Relaxed structures from a DFT study of CH3C(O)CC(CH3)O adsorbed on Al-terminated RuAl(100)

They can include metastable forms and reference structures, such as a clean host or a free molecule. Learned potentials proposed many of the starting structures, and made any amorphous part.

A slab (Al48C5H6O2Ru36), relaxed in rev-vdW-DF2 with the first 48 atoms held:
97
Lattice="10.7907 0 0 -4.1503 9.9606 0 0 0 27.5" pbc="T T F"
Al 0 0 6
Al 4.15 0.83 6
Al 8.3 1.66 6
Al 1.66 2.49 6
Al 5.81 3.32 6
Al -0.83 4.15 6
Al 3.32 4.98 6
Al 7.471 5.81 6
Al 0.83 6.64 6
Al 4.98 7.471 6
Al -1.66 8.3 6
Al 2.49 9.131 6
Ru 2.075 0.415 7.496
Ru 6.225 1.245 7.496
Ru -0.415 2.075 7.496
Ru 3.735 2.905 7.496
Ru 7.886 3.735 7.496
Ru 1.245 4.565 7.496
Ru 5.395 5.395 7.496
Ru -1.245 6.225 7.496
Ru 2.905 7.056 7.496
Ru 7.055 7.886 7.496
Ru 0.415 8.716 7.496
Ru 4.565 9.546 7.496
Al 0 0 8.993
Al 4.15 0.83 8.993
Al 8.3 1.66 8.993
Al 1.66 2.49 8.993
Al 5.81 3.32 8.993
Al -0.83 4.15 8.993
Al 3.32 4.98 8.993
Al 7.471 5.81 8.993
Al 0.83 6.64 8.993
Al 4.98 7.471 8.993
Al -1.66 8.3 8.993
Al 2.49 9.131 8.993
Ru 2.075 0.415 10.489
Ru 6.225 1.245 10.489
Ru -0.415 2.075 10.489
Ru 3.735 2.905 10.489
Ru 7.886 3.735 10.489
Ru 1.245 4.565 10.489
Ru 5.395 5.395 10.489
Ru -1.245 6.225 10.489
Ru 2.905 7.056 10.489
Ru 7.055 7.886 10.489
Ru 0.415 8.716 10.489
Ru 4.565 9.546 10.489
Al 4.157 0.825 11.963
Al 8.295 1.651 11.972
Al 1.66 2.49 11.971
Al 5.817 3.329 11.972
Al -0.836 4.155 11.963
Al 3.329 4.993 11.982
Al 7.445 5.826 11.99
Al 0.835 6.649 11.971
Al 4.98 7.471 11.998
Al -1.665 8.292 11.971
Al 2.516 9.115 11.99
Al 6.632 9.948 11.982
Ru 2.064 0.416 13.486
Ru 6.232 1.235 13.523
Ru -0.41 2.065 13.483
Ru 3.731 2.915 13.483
Ru 7.879 3.745 13.523
Ru 1.257 4.564 13.487
Ru -1.256 6.227 13.523
Ru 0.426 8.714 13.523
Ru 5.353 5.385 13.587
Ru 2.913 7.016 13.578
Ru 7.048 7.925 13.578
Ru 4.607 9.556 13.587
Al 4.119 0.853 14.758
Al 8.322 1.683 14.791
Al 5.79 3.297 14.791
Al -0.799 4.128 14.759
Al 7.452 5.824 14.794
Al 0.82 6.614 14.787
Al 4.98 7.47 14.84
Al -1.65 8.326 14.787
Al 2.509 9.117 14.794
Al 1.66 2.49 14.87
Al 0.066 0.099 15.018
Al 3.255 4.881 15.019
O 0.426 0.455 16.817
O 2.899 4.522 16.817
C 1.663 2.489 16.863
C 1.141 1.336 17.476
C 2.189 3.639 17.477
H 1.513 5.128 18.843
H -2.321 9.802 18.828
C 1.456 0.876 18.877
C 1.884 4.091 18.883
H 2.201 1.502 19.38
H 1.142 3.465 19.387
H 0.533 0.849 19.479
H 2.812 4.114 19.479

A slab (Al48C5H6O2Ru36), relaxed in rev-vdW-DF2 with the first 48 atoms held:
97
Lattice="10.7907 0 0 -4.1503 9.9606 0 0 0 27.5" pbc="T T F"
Al 0 0 6
Al 4.15 0.83 6
Al 8.3 1.66 6
Al 1.66 2.49 6
Al 5.81 3.32 6
Al -0.83 4.15 6
Al 3.32 4.98 6
Al 7.471 5.81 6
Al 0.83 6.64 6
Al 4.98 7.471 6
Al -1.66 8.3 6
Al 2.49 9.131 6
Ru 2.075 0.415 7.496
Ru 6.225 1.245 7.496
Ru -0.415 2.075 7.496
Ru 3.735 2.905 7.496
Ru 7.886 3.735 7.496
Ru 1.245 4.565 7.496
Ru 5.395 5.395 7.496
Ru -1.245 6.225 7.496
Ru 2.905 7.056 7.496
Ru 7.055 7.886 7.496
Ru 0.415 8.716 7.496
Ru 4.565 9.546 7.496
Al 0 0 8.993
Al 4.15 0.83 8.993
Al 8.3 1.66 8.993
Al 1.66 2.49 8.993
Al 5.81 3.32 8.993
Al -0.83 4.15 8.993
Al 3.32 4.98 8.993
Al 7.471 5.81 8.993
Al 0.83 6.64 8.993
Al 4.98 7.471 8.993
Al -1.66 8.3 8.993
Al 2.49 9.131 8.993
Ru 2.075 0.415 10.489
Ru 6.225 1.245 10.489
Ru -0.415 2.075 10.489
Ru 3.735 2.905 10.489
Ru 7.886 3.735 10.489
Ru 1.245 4.565 10.489
Ru 5.395 5.395 10.489
Ru -1.245 6.225 10.489
Ru 2.905 7.056 10.489
Ru 7.055 7.886 10.489
Ru 0.415 8.716 10.489
Ru 4.565 9.546 10.489
Al 4.142 0.817 11.982
Al 8.308 1.656 11.963
Al 1.654 2.482 11.971
Al 5.81 3.32 11.971
Al -0.824 4.158 11.971
Al 3.313 4.984 11.963
Al 7.479 5.823 11.982
Al 0.806 6.658 11.99
Al 4.986 7.479 11.972
Al -1.66 8.3 11.998
Al 2.484 9.121 11.972
Al -4.126 9.943 11.99
Ru 6.214 1.246 13.483
Ru -0.409 2.066 13.523
Ru 3.741 2.895 13.486
Ru 7.88 3.745 13.486
Ru 1.239 4.575 13.523
Ru 5.406 5.395 13.483
Ru 2.894 7.058 13.523
Ru 4.577 9.543 13.523
Ru 2.115 0.423 13.578
Ru -1.285 6.217 13.578
Ru 7.062 7.843 13.587
Ru 0.408 8.758 13.587
Al 8.268 1.68 14.758
Al 1.68 2.509 14.787
Al -0.85 4.131 14.787
Al 3.353 4.96 14.759
Al 0.81 6.652 14.794
Al 4.967 7.442 14.791
Al -1.66 8.3 14.84
Al 2.503 9.159 14.791
Al -4.13 9.948 14.794
Al 5.81 3.32 14.87
Al 4.216 0.928 15.018
Al 7.405 5.712 15.019
O 4.406 1.397 16.817
O 7.215 5.241 16.817
C 5.81 3.32 16.863
C 4.945 2.397 17.474
C 6.676 4.242 17.474
H 3.293 2.498 18.814
H 8.326 4.144 18.816
C 4.393 2.518 18.872
C 7.226 4.12 18.873
H 6.915 3.202 19.381
H 4.706 3.434 19.383
H 4.69 1.642 19.471
H 6.925 4.995 19.472
